Relaxed structures from a DFT study of interstitial C near the interface of SiO2 on the polar faces of 4H-SiC

They can include metastable forms and reference structures, such as a clean host or a free molecule. Learned potentials proposed many of the starting structures, and made any amorphous part.

A periodic cell (C92H8O63Si120, charge +1, net moment 1 μB), relaxed in r2SCAN:
283
Lattice="11.0972 0 0 -0.4268 11.089 0 -0.8096 0.6209 25.9901" pbc="T T T"
C 4.099 4.64 0.513
C 3.201 7.576 0.542
C 4.955 1.623 0.636
C 1.91 2.377 0.74
C 0.925 5.288 0.699
C 6.294 6.809 0.695
C 8.305 9.023 0.698
C 5.331 9.792 0.748
C 2.347 10.542 0.734
C 10.884 0.112 0.756
C 7.977 1.009 0.75
C 10.01 3.037 0.778
C 7.047 3.849 0.794
C 0.19 8.279 0.78
C 9.113 6.024 0.866
Si 2.751 5.835 1.129
Si 3.651 2.885 1.233
Si 4.917 8.048 1.237
Si 5.768 5.095 1.328
Si 1.925 8.794 1.303
Si 7.047 10.304 1.283
Si 4.058 11.019 1.346
Si 1.493 0.65 1.37
Si 6.608 2.137 1.37
Si 0.609 3.556 1.368
Si -0.233 6.579 1.394
Si 10.014 9.505 1.378
Si 9.65 1.344 1.502
Si 8.738 4.264 1.451
Si 7.896 7.357 1.463
C 2.745 5.824 3.089
C 1.488 0.657 3.246
C 6.605 2.129 3.245
C 3.636 2.885 3.154
C 0.626 3.596 3.243
C 5.745 5.095 3.203
C 4.898 8.04 3.151
C 1.918 8.783 3.196
C 7.045 10.293 3.193
C 4.051 11.016 3.223
C 9.615 1.372 3.331
C 8.739 4.327 3.294
C -0.246 6.559 3.253
C 7.891 7.32 3.292
C 10.015 9.513 3.254
Si 2.348 4.109 3.811
Si 4.45 6.328 3.804
Si 1.494 7.055 3.824
Si 6.587 8.563 3.849
Si 3.622 9.28 3.834
Si 6.179 0.408 3.868
Si 3.202 1.161 3.852
Si 0.225 1.88 3.918
Si 8.307 2.604 3.914
Si 5.32 3.366 3.853
Si 10.454 4.828 3.894
Si 7.449 5.578 3.883
Si 9.601 7.805 3.912
Si 0.639 10.014 3.87
Si 8.739 10.737 3.906
C 5.322 3.369 5.745
C 2.351 4.113 5.721
C 4.457 6.333 5.71
C 1.494 7.059 5.723
C 6.59 8.555 5.739
C 3.617 9.287 5.735
C 6.177 0.404 5.754
C 3.196 1.16 5.751
C 0.211 1.886 5.789
C 8.305 2.615 5.782
C 10.452 4.84 5.767
C 7.449 5.585 5.758
C 9.597 7.8 5.78
C 0.633 10.019 5.763
C 8.732 10.742 5.781
Si 1.493 0.658 6.404
Si 9.59 1.383 6.398
Si 6.592 2.124 6.39
Si 3.62 2.881 6.389
Si 0.649 3.618 6.385
Si 8.737 4.348 6.385
Si 5.732 5.102 6.367
Si 2.766 5.833 6.375
Si -0.207 6.568 6.379
Si 7.871 7.321 6.374
Si 4.886 8.055 6.373
Si 1.916 8.785 6.38
Si 10.023 9.525 6.408
Si 7.021 10.268 6.405
Si 4.044 11.01 6.389
C 5.73 5.107 8.245
C -0.205 6.576 8.25
C 7.868 7.329 8.243
C 1.486 0.664 8.29
C 9.585 1.385 8.264
C 6.586 2.121 8.266
C 3.618 2.88 8.284
C 0.651 3.622 8.26
C 8.738 4.352 8.255
C 2.763 5.836 8.273
C 4.89 8.057 8.265
C 1.914 8.789 8.271
C 10.02 9.531 8.286
C 7.021 10.274 8.291
C 4.04 11.012 8.283
Si 6.997 3.854 8.847
Si 9.168 6.11 8.838
Si 7.88 0.913 8.927
Si 4.886 1.645 8.946
Si 1.915 2.395 8.932
Si 10.046 3.102 8.862
Si 4.037 4.604 8.924
Si 1.059 5.341 8.919
Si 6.168 6.827 8.898
Si 3.192 7.56 8.921
Si 0.205 8.296 8.909
Si 8.303 9.043 8.915
Si 5.313 9.778 8.929
Si 2.337 10.516 8.92
Si -0.656 11.262 8.919
C 10.055 3.095 10.721
C 6.987 3.849 10.696
C 9.165 6.12 10.684
C 7.881 0.922 10.834
C 1.911 2.408 10.837
C 4.04 4.608 10.83
C 1.055 5.341 10.827
C 6.169 6.829 10.793
C 3.195 7.566 10.827
C 0.198 8.294 10.797
C 8.299 9.046 10.807
C 5.312 9.783 10.831
C 2.33 10.522 10.807
C -0.663 11.274 10.807
C 4.882 1.649 10.873
Si 8.735 4.355 11.118
Si 1.476 0.674 11.423
Si 5.773 5.093 11.404
Si -0.254 6.561 11.411
Si 7.884 7.3 11.404
Si 1.899 8.798 11.432
Si 10.018 9.543 11.41
Si 9.591 1.426 11.466
Si 6.608 2.164 11.463
Si 3.603 2.9 11.513
Si 0.608 3.622 11.471
Si 2.767 5.843 11.469
Si 4.903 8.06 11.476
Si 7.021 10.28 11.455
Si 4.024 10.997 11.49
C 8.74 4.342 12.841
C 1.478 0.679 13.28
C 5.815 5.084 13.284
C -0.284 6.537 13.313
C 7.9 7.274 13.3
C 1.878 8.799 13.306
C 10.017 9.561 13.279
C 7.019 10.285 13.344
C 9.585 1.456 13.44
C 6.62 2.181 13.395
C 0.567 3.629 13.425
C 2.783 5.86 13.375
C 4.918 8.058 13.418
C 4.019 10.983 13.411
C 3.584 2.923 13.477
Si 7.637 5.441 13.816
Si 8.356 2.882 13.898
Si 10.196 4.796 13.87
Si 4.554 6.302 13.94
Si 1.421 7.076 13.913
Si 9.596 7.819 13.866
Si 0.618 10.048 13.904
Si 8.729 10.783 13.942
Si 6.165 0.435 13.981
Si 3.164 1.149 13.98
Si 0.226 1.877 14.008
Si 5.348 3.417 13.98
Si 6.661 8.531 13.98
Si 3.556 9.22 14.045
Si 2.247 4.198 14.065
C 8.72 4.41 15.166
H 1.26 7.151 15.36
O 9.536 7.957 15.497
O 6.033 0.466 15.597
O 2.956 1.032 15.613
O 5.509 3.632 15.614
O 4.789 6.171 15.571
O 6.985 8.576 15.614
O 0.67 10.218 15.552
O 8.734 10.535 15.575
O 0.425 1.665 15.671
O 1.993 4.487 15.686
O 3.324 8.955 15.664
Si 8.485 9.024 16.142
Si 1.528 0.553 16.239
H 8.699 4.454 16.252
Si 5.186 4.923 16.539
H 10.386 1.755 17.108
Si 2.401 5.147 17.12
O 2.447 6.762 17.111
Si 3.069 8.264 17.125
Si 6.201 0.789 17.158
O 7.426 1.834 17.314
O 3.881 4.577 17.434
O 6.277 5.302 17.666
O 8.755 8.986 17.71
O 1.638 0.435 17.845
O 4.867 1.494 17.78
O 4.522 8.22 17.815
O 6.073 10.446 17.873
O 9.992 1.552 17.968
O 2.067 9.117 18.075
Si 8.585 2.192 18.381
O 1.503 4.622 18.366
O 8.729 3.81 18.539
Si 5.573 9.106 18.644
O 8.959 6.51 18.713
Si 8.374 8.01 18.932
O 6.763 8.083 19.032
Si 1.471 10.34 18.95
Si 4.555 2.265 19.178
Si 5.886 5.078 19.263
O 3.001 2.676 19.363
O 5.506 3.521 19.441
Si 8.704 5.112 19.502
Si 1.871 3.766 19.703
H 4.83 5.969 19.733
O 0.07 10.019 19.683
O 8.119 1.5 19.772
O 4.881 9.61 20.005
O 0.523 3.038 20.242
O 7.229 5.279 20.153
O 2.508 10.692 20.17
O 4.963 1.21 20.327
O 9.005 8.623 20.275
O 9.792 4.905 20.683
Si 4.055 10.806 20.677
Si 10.048 9.726 20.805
O 2.358 4.75 20.945
Si 8.645 1.203 21.259
Si -0.54 3.625 21.324
O 9.236 11.036 21.282
O 9.488 2.506 21.743
O 0.863 6.7 21.925
O -0.363 9.052 22.113
O 7.347 0.946 22.211
O 4.486 10.719 22.248
Si 1.569 5.278 22.262
O 4.194 7.79 22.378
O 0.362 4.211 22.575
Si -0.054 7.666 22.839
C 3.247 8.084 22.964
Si 5.62 11.56 23.059
O 9.649 6.88 23.261
O 2.51 5.573 23.578
O 5.278 1.649 23.824
O 8.692 4.407 24.068
O 4.132 3.761 24.24
O 0.779 7.98 24.201
O 6.823 8.314 24.167
O 2.696 1.549 24.34
O 9.813 2.066 24.328
O 5.118 6.108 24.289
O 2.421 10.044 24.337
O 8.733 10.444 24.325
O 6.147 10.667 24.299
O 0.051 11.253 24.32
Si 9.325 5.857 24.455
Si 3.71 5.24 24.637
Si 2.279 8.447 24.622
Si 4.113 2.241 24.741
Si 7.348 9.751 24.823
Si 1.559 11.293 24.883
Si 9.692 11.658 24.883
Si 6.15 7.116 25.004
Si 8.78 3.088 25.051
O 7.461 2.085 25.338
O -0.382 5.789 25.296
O 7.974 6.503 25.353
H 1.024 2.999 25.634
H 4.503 10.457 25.647
H 6.277 4.395 25.693
H -0.647 8.88 25.676

A periodic cell (C92H8O63Si120, charge -1, net moment 1 μB), relaxed in r2SCAN:
283
Lattice="11.0972 0 0 -0.4268 11.089 0 -0.8096 0.6209 25.9901" pbc="T T T"
C 4.082 4.643 0.512
C 3.17 7.618 0.623
C 7.966 1.03 0.748
C 4.938 1.636 0.659
C 0.978 5.294 0.711
C 6.18 6.857 0.677
C 8.288 9.03 0.699
C 10.861 0.115 0.767
C 1.9 2.384 0.759
C 10.017 3.046 0.792
C 7.047 3.878 0.795
C 9.193 6.058 0.832
C 0.19 8.29 0.808
C 5.31 9.816 0.771
C 2.326 10.558 0.757
Si 3.643 2.912 1.226
Si 2.77 5.849 1.154
Si 5.751 5.131 1.283
Si 7.858 7.319 1.341
Si 4.886 8.072 1.285
Si 1.911 8.812 1.335
Si 7.038 10.313 1.262
Si 1.474 0.662 1.372
Si 6.6 2.171 1.351
Si 0.614 3.577 1.374
Si 8.743 4.311 1.4
Si -0.214 6.581 1.427
Si 9.991 9.499 1.372
Si 4.041 11.041 1.352
Si 9.64 1.36 1.497
C 2.753 5.838 3.126
C 6.6 2.146 3.243
C 3.625 2.895 3.167
C 5.737 5.11 3.197
C 7.883 7.316 3.233
C 4.884 8.065 3.197
C 1.91 8.802 3.233
C 7.038 10.306 3.191
C 4.041 11.031 3.239
C 1.475 0.666 3.26
C 9.607 1.384 3.335
C 0.625 3.606 3.261
C 8.742 4.351 3.274
C -0.212 6.567 3.288
C 10.006 9.519 3.26
Si 5.314 3.386 3.837
Si 2.347 4.123 3.817
Si 4.454 6.338 3.81
Si 1.505 7.068 3.845
Si 6.593 8.564 3.824
Si 6.175 0.423 3.856
Si 3.192 1.176 3.85
Si 0.217 1.893 3.916
Si 8.303 2.628 3.891
Si 10.452 4.841 3.888
Si 7.442 5.593 3.85
Si 9.588 7.8 3.881
Si 3.615 9.299 3.851
Si 0.626 10.023 3.874
Si 8.729 10.745 3.893
C 5.316 3.378 5.746
C 2.346 4.122 5.736
C 7.446 5.593 5.748
C 4.457 6.34 5.726
C 1.497 7.071 5.748
C 6.592 8.561 5.734
C 6.173 0.413 5.755
C 3.188 1.168 5.761
C 0.204 1.894 5.796
C 8.3 2.628 5.775
C 10.447 4.847 5.772
C 9.589 7.804 5.77
C 3.612 9.299 5.756
C 0.625 10.027 5.775
C 8.727 10.751 5.78
Si 1.485 0.666 6.4
Si 9.582 1.392 6.385
Si 6.588 2.135 6.376
Si 3.616 2.889 6.383
Si 0.644 3.626 6.38
Si 8.731 4.359 6.371
Si 5.732 5.109 6.357
Si 2.766 5.841 6.378
Si -0.212 6.576 6.369
Si 7.867 7.325 6.359
Si 4.887 8.063 6.365
Si 1.912 8.795 6.384
Si 10.014 9.529 6.395
Si 7.017 10.273 6.391
Si 4.04 11.021 6.386
C 5.727 5.111 8.247
C 7.863 7.332 8.241
C 1.48 0.67 8.295
C 9.578 1.391 8.262
C 6.582 2.126 8.264
C 3.615 2.885 8.288
C 0.645 3.627 8.263
C 8.732 4.357 8.253
C 2.76 5.841 8.282
C -0.212 6.582 8.25
C 4.887 8.063 8.267
C 1.908 8.797 8.281
C 10.012 9.535 8.285
C 7.015 10.279 8.289
C 4.035 11.02 8.289
Si 6.993 3.858 8.841
Si 9.163 6.114 8.83
Si 7.874 0.917 8.917
Si 4.883 1.651 8.94
Si 1.911 2.401 8.926
Si 10.039 3.107 8.854
Si 4.034 4.608 8.919
Si 1.054 5.347 8.912
Si 6.164 6.831 8.89
Si 3.189 7.566 8.917
Si 0.199 8.301 8.903
Si 8.297 9.046 8.905
Si 5.309 9.783 8.922
Si 2.332 10.523 8.917
Si -0.663 11.266 8.91
C 10.048 3.096 10.717
C 6.982 3.85 10.695
C 9.16 6.12 10.682
C 7.876 0.923 10.831
C 1.906 2.41 10.836
C 4.036 4.61 10.83
C 1.049 5.344 10.825
C 6.164 6.831 10.791
C 3.19 7.569 10.826
C 0.191 8.296 10.797
C 8.293 9.046 10.803
C 5.307 9.785 10.831
C 2.325 10.525 10.809
C -0.67 11.275 10.805
C 4.878 1.651 10.873
Si 8.729 4.356 11.111
Si 1.47 0.676 11.417
Si 5.768 5.094 11.398
Si -0.26 6.563 11.405
Si 7.879 7.3 11.396
Si 1.894 8.801 11.426
Si 10.011 9.544 11.404
Si 7.017 10.281 11.447
Si 9.584 1.427 11.459
Si 6.603 2.165 11.458
Si 3.599 2.902 11.506
Si 0.601 3.622 11.462
Si 2.762 5.845 11.46
Si 4.898 8.062 11.47
Si 4.019 10.999 11.486
C 8.734 4.34 12.836
C 1.471 0.678 13.275
C 5.81 5.082 13.28
C -0.291 6.536 13.309
C 7.895 7.272 13.295
C 1.873 8.799 13.302
C 10.011 9.56 13.275
C 7.015 10.282 13.337
C 9.579 1.454 13.44
C 6.614 2.178 13.394
C 0.559 3.626 13.416
C 2.778 5.861 13.367
C 4.912 8.057 13.415
C 4.013 10.981 13.409
C 3.578 2.921 13.472
Si 7.631 5.44 13.811
Si 8.35 2.881 13.895
Si 10.191 4.794 13.863
Si 4.548 6.301 13.935
Si 1.415 7.075 13.906
Si 9.59 7.817 13.861
Si 0.612 10.047 13.897
Si 8.723 10.779 13.941
Si 6.162 0.429 13.975
Si 3.157 1.147 13.975
Si 0.221 1.875 14.004
Si 5.342 3.415 13.976
Si 2.241 4.197 14.048
Si 6.655 8.529 13.973
Si 3.549 9.217 14.046
C 8.714 4.409 15.162
H 1.252 7.151 15.352
O 9.528 7.952 15.492
O 0.661 10.216 15.544
O 6.043 0.435 15.59
O 2.948 1.026 15.606
O 5.501 3.63 15.607
O 4.782 6.167 15.564
O 6.978 8.567 15.606
O 8.726 10.524 15.573
O 0.423 1.664 15.665
O 1.978 4.486 15.659
O 3.315 8.945 15.663
Si 8.474 9.014 16.144
Si 1.521 0.547 16.24
H 8.694 4.449 16.248
Si 5.169 4.917 16.537
H 10.379 1.758 17.111
Si 2.376 5.136 17.101
O 2.425 6.752 17.097
Si 3.054 8.252 17.128
Si 6.197 0.751 17.155
O 7.424 1.788 17.314
O 3.856 4.571 17.412
O 4.859 1.463 17.741
O 6.254 5.288 17.667
O 8.736 8.966 17.709
O 4.508 8.195 17.81
O 1.206 11.506 17.839
O 6.058 10.407 17.868
O 9.983 1.521 17.96
O 2.049 9.107 18.064
O 1.459 4.576 18.305
Si 8.577 2.16 18.389
O 8.704 3.783 18.499
O 8.922 6.486 18.689
Si 5.551 9.078 18.661
Si 8.359 7.989 18.94
O 6.749 8.062 19.033
Si 1.452 10.323 18.958
Si 4.524 2.218 19.145
O 2.963 2.615 19.263
Si 5.859 5.043 19.269
O 5.464 3.485 19.406
Si 8.684 5.079 19.477
Si 1.848 3.713 19.642
H 4.811 5.939 19.742
O 0.03 10.018 19.65
O 8.12 1.474 19.781
O 4.851 9.583 20.004
O 7.213 5.224 20.137
O 0.5 2.993 20.18
O 2.48 10.663 20.177
O 4.927 1.164 20.284
O 9.004 8.598 20.271
O 9.791 4.872 20.623
Si 4.028 10.767 20.705
O 2.39 4.688 20.836
Si 10.051 9.698 20.818
Si 8.64 1.184 21.282
Si -0.529 3.611 21.29
O 9.22 11.002 21.291
O 9.502 2.489 21.723
O 0.996 6.712 21.781
O -0.303 9.022 22.076
O 7.333 0.953 22.222
Si 1.641 5.272 22.167
O 4.483 10.739 22.252
O 0.4 4.223 22.478
O 3.883 7.913 22.619
Si 0.109 7.631 22.773
Si 5.615 11.54 23.096
O 9.884 6.754 23.173
O 2.54 5.451 23.477
O 5.261 1.603 23.885
C 3.879 7.959 23.902
O 8.803 4.444 24.103
O 0.918 7.943 24.132
O 9.772 2.046 24.32
O 4.081 3.736 24.267
O 6.828 8.209 24.277
O 2.333 10.064 24.331
O 8.724 10.4 24.334
O 6.165 10.616 24.289
O 0.01 11.275 24.333
O 2.659 1.558 24.366
O 5.299 5.856 24.354
Si 9.575 5.853 24.469
Si 3.739 5.279 24.578
Si 2.351 8.472 24.724
Si 4.081 2.241 24.763
Si 5.425 7.458 24.755
Si 7.345 9.66 24.826
Si 1.515 11.303 24.898
Si 9.645 11.643 24.891
Si 8.794 3.118 25.055
O 7.461 2.118 25.341
O -0.102 5.622 25.275
O 8.569 6.737 25.381
H 1.012 3.017 25.653
H 6.265 4.499 25.69
H -0.632 8.859 25.703
H 4.465 10.446 25.667

A periodic cell (C92H8O63Si120, charge -2), relaxed in r2SCAN:
283
Lattice="11.0972 0 0 -0.4268 11.089 0 -0.8096 0.6209 25.9901" pbc="T T T"
C 4.099 4.667 0.548
C 3.176 7.624 0.639
C 4.954 1.653 0.654
C 0.989 5.307 0.718
C 6.2 6.859 0.687
C 8.3 9.043 0.702
C 2.351 10.563 0.748
C 10.884 0.124 0.764
C 7.982 1.039 0.752
C 1.922 2.399 0.76
C 10.034 3.055 0.795
C 7.061 3.887 0.809
C 9.205 6.07 0.835
C 0.203 8.3 0.813
C 5.325 9.824 0.776
Si 3.671 2.947 1.221
Si 2.793 5.853 1.161
Si 6.611 2.185 1.345
Si 5.755 5.135 1.288
Si 7.866 7.325 1.341
Si 4.901 8.072 1.27
Si 1.929 8.819 1.334
Si 7.05 10.323 1.263
Si 4.061 11.058 1.343
Si 1.5 0.674 1.36
Si 0.632 3.587 1.37
Si 8.752 4.321 1.396
Si -0.2 6.591 1.429
Si 10.004 9.51 1.367
Si 9.657 1.368 1.494
C 2.76 5.848 3.143
C 6.612 2.154 3.247
C 3.637 2.9 3.179
C 5.752 5.12 3.214
C 7.897 7.328 3.241
C 4.896 8.073 3.199
C 1.92 8.814 3.238
C 7.049 10.314 3.196
C 4.053 11.04 3.24
C 1.491 0.675 3.257
C 9.621 1.392 3.336
C 0.639 3.615 3.264
C 8.756 4.361 3.278
C -0.202 6.578 3.294
C 10.018 9.53 3.261
Si 3.206 1.187 3.847
Si 5.324 3.397 3.837
Si 2.363 4.13 3.817
Si 7.452 5.603 3.85
Si 4.465 6.345 3.811
Si 1.517 7.077 3.845
Si 6.603 8.57 3.822
Si 3.628 9.307 3.845
Si 6.186 0.433 3.853
Si 0.232 1.901 3.91
Si 8.313 2.637 3.886
Si 10.465 4.849 3.886
Si 9.598 7.811 3.879
Si 0.639 10.034 3.869
Si 8.741 10.754 3.89
C 2.355 4.127 5.744
C 4.466 6.347 5.733
C 6.601 8.568 5.738
C 6.181 0.419 5.758
C 3.196 1.171 5.765
C 0.214 1.9 5.796
C 8.31 2.635 5.777
C 5.326 3.382 5.753
C 10.458 4.853 5.776
C 7.458 5.6 5.755
C 1.505 7.078 5.755
C 9.599 7.812 5.774
C 3.621 9.305 5.758
C 0.633 10.035 5.777
C 8.736 10.758 5.782
Si 1.495 0.672 6.397
Si 9.591 1.399 6.381
Si 6.596 2.141 6.373
Si 3.625 2.894 6.381
Si 0.654 3.632 6.377
Si 8.74 4.366 6.369
Si 5.741 5.115 6.355
Si 2.775 5.848 6.376
Si -0.203 6.584 6.367
Si 7.876 7.332 6.357
Si 4.896 8.069 6.363
Si 1.92 8.803 6.38
Si 10.023 9.536 6.393
Si 7.025 10.279 6.388
Si 4.048 11.027 6.383
C 7.87 7.338 8.244
C 1.486 0.676 8.297
C 9.585 1.396 8.263
C 6.59 2.132 8.267
C 3.621 2.89 8.292
C 0.651 3.633 8.265
C 8.738 4.362 8.257
C 5.735 5.117 8.25
C 2.767 5.847 8.286
C -0.206 6.587 8.253
C 4.894 8.07 8.271
C 1.914 8.803 8.283
C 10.019 9.541 8.287
C 7.022 10.285 8.292
C 4.043 11.025 8.292
Si 6.998 3.863 8.84
Si 9.168 6.12 8.829
Si 7.881 0.923 8.915
Si 4.89 1.656 8.938
Si 1.917 2.406 8.924
Si 10.045 3.112 8.852
Si 4.041 4.614 8.917
Si 1.059 5.352 8.91
Si 6.17 6.837 8.889
Si 3.195 7.572 8.915
Si 0.205 8.307 8.901
Si 8.303 9.052 8.904
Si 5.315 9.789 8.921
Si 2.338 10.529 8.915
Si -0.657 11.272 8.908
C 10.051 3.1 10.718
C 6.985 3.854 10.697
C 9.163 6.125 10.684
C 7.88 0.928 10.834
C 1.91 2.414 10.836
C 4.04 4.615 10.832
C 1.052 5.349 10.826
C 6.167 6.836 10.794
C 3.194 7.575 10.827
C 0.195 8.302 10.798
C 8.297 9.051 10.806
C 5.311 9.79 10.833
C 2.328 10.53 10.809
C -0.666 11.28 10.807
C 4.882 1.655 10.875
Si 8.733 4.36 11.11
Si 1.473 0.681 11.415
Si 5.772 5.098 11.398
Si -0.257 6.567 11.403
Si 7.882 7.305 11.395
Si 1.897 8.806 11.424
Si 10.014 9.548 11.403
Si 7.02 10.285 11.447
Si 9.588 1.431 11.458
Si 6.606 2.169 11.459
Si 3.602 2.906 11.504
Si 0.604 3.626 11.457
Si 2.765 5.851 11.456
Si 4.901 8.066 11.469
Si 4.021 11.003 11.484
C 8.734 4.343 12.837
C 1.472 0.682 13.274
C 5.811 5.085 13.283
C -0.29 6.539 13.309
C 7.897 7.276 13.295
C 1.873 8.802 13.302
C 10.012 9.563 13.276
C 7.015 10.285 13.338
C 9.581 1.457 13.442
C 6.615 2.18 13.4
C 0.559 3.628 13.41
C 2.779 5.865 13.362
C 4.913 8.059 13.416
C 4.012 10.983 13.407
C 3.579 2.924 13.471
Si 7.633 5.443 13.812
Si 8.352 2.884 13.896
Si 10.192 4.797 13.861
Si 4.547 6.303 13.934
Si 1.417 7.078 13.903
Si 9.591 7.821 13.862
Si 0.613 10.051 13.896
Si 8.723 10.782 13.942
Si 6.158 0.43 13.977
Si 3.157 1.15 13.974
Si 0.223 1.878 14.002
Si 5.342 3.418 13.977
Si 2.24 4.201 14.038
Si 6.655 8.531 13.971
Si 3.549 9.219 14.048
C 8.718 4.413 15.162
H 1.255 7.155 15.349
O 9.526 7.955 15.494
O 0.658 10.219 15.543
O 6.017 0.422 15.59
O 2.946 1.027 15.606
O 5.494 3.632 15.61
O 1.964 4.495 15.644
O 4.771 6.167 15.565
O 6.974 8.567 15.604
O 8.722 10.524 15.574
O 0.426 1.669 15.664
O 3.311 8.941 15.664
Si 8.468 9.014 16.145
Si 1.52 0.549 16.242
H 8.698 4.453 16.248
Si 5.15 4.916 16.541
H 10.366 1.779 17.095
Si 2.353 5.133 17.092
O 2.412 6.75 17.097
Si 3.044 8.249 17.131
Si 6.173 0.741 17.156
O 7.401 1.779 17.291
O 3.831 4.562 17.401
O 6.221 5.291 17.678
O 8.719 8.964 17.71
O 4.838 1.448 17.752
O 4.496 8.191 17.816
O 1.2 11.502 17.84
O 9.959 1.522 17.932
O 6.041 10.399 17.867
O 2.038 9.107 18.061
O 1.419 4.556 18.268
Si 8.551 2.152 18.369
O 8.658 3.775 18.472
O 8.88 6.475 18.66
Si 5.532 9.078 18.673
Si 8.34 7.981 18.939
O 6.732 8.066 19.044
Si 1.438 10.318 18.964
Si 4.488 2.208 19.153
O 2.926 2.605 19.24
Si 5.818 5.038 19.281
O 5.428 3.477 19.402
Si 8.643 5.07 19.454
Si 1.803 3.702 19.619
O 0.009 10.012 19.635
O 8.097 1.451 19.751
H 4.77 5.933 19.755
O 4.83 9.589 20.009
O 0.452 2.973 20.135
O 7.182 5.216 20.131
O 2.458 10.649 20.19
O 4.883 1.163 20.302
O 9.004 8.571 20.264
O 9.757 4.861 20.583
Si 4.004 10.76 20.732
O 2.337 4.688 20.791
Si 10.04 9.683 20.814
Si 8.612 1.167 21.26
Si -0.567 3.599 21.256
O 9.194 10.986 21.265
O 9.464 2.478 21.692
O 0.966 6.699 21.783
O -0.303 9.023 22.067
O 7.306 0.94 22.19
Si 1.615 5.253 22.155
O 4.474 10.727 22.272
O 0.349 4.21 22.431
O 3.771 7.541 22.645
Si 0.112 7.635 22.784
Si 5.595 11.572 23.104
O 9.874 6.772 23.179
O 2.46 5.254 23.479
O 5.254 1.678 23.831
C 3.756 7.553 24
O 8.816 4.453 24.11
O 0.901 7.985 24.141
O 9.797 2.054 24.318
O 4.138 3.849 24.34
O 6.786 8.275 24.26
O 2.407 10.041 24.334
O 8.73 10.422 24.333
O 6.17 10.692 24.317
O 0.05 11.267 24.335
O 2.698 1.568 24.359
O 5.516 5.812 24.358
Si 3.787 5.482 24.487
Si 9.569 5.872 24.475
Si 4.094 2.339 24.744
Si 5.439 7.41 24.746
Si 2.375 8.436 24.728
Si 7.336 9.698 24.827
Si 1.574 11.293 24.881
Si 9.68 11.649 24.885
Si 8.813 3.125 25.056
O 7.481 2.124 25.343
O -0.11 5.646 25.283
O 8.561 6.763 25.381
H 1.042 3.041 25.653
H 6.254 4.54 25.7
H -0.614 8.865 25.708
H 4.479 10.456 25.673
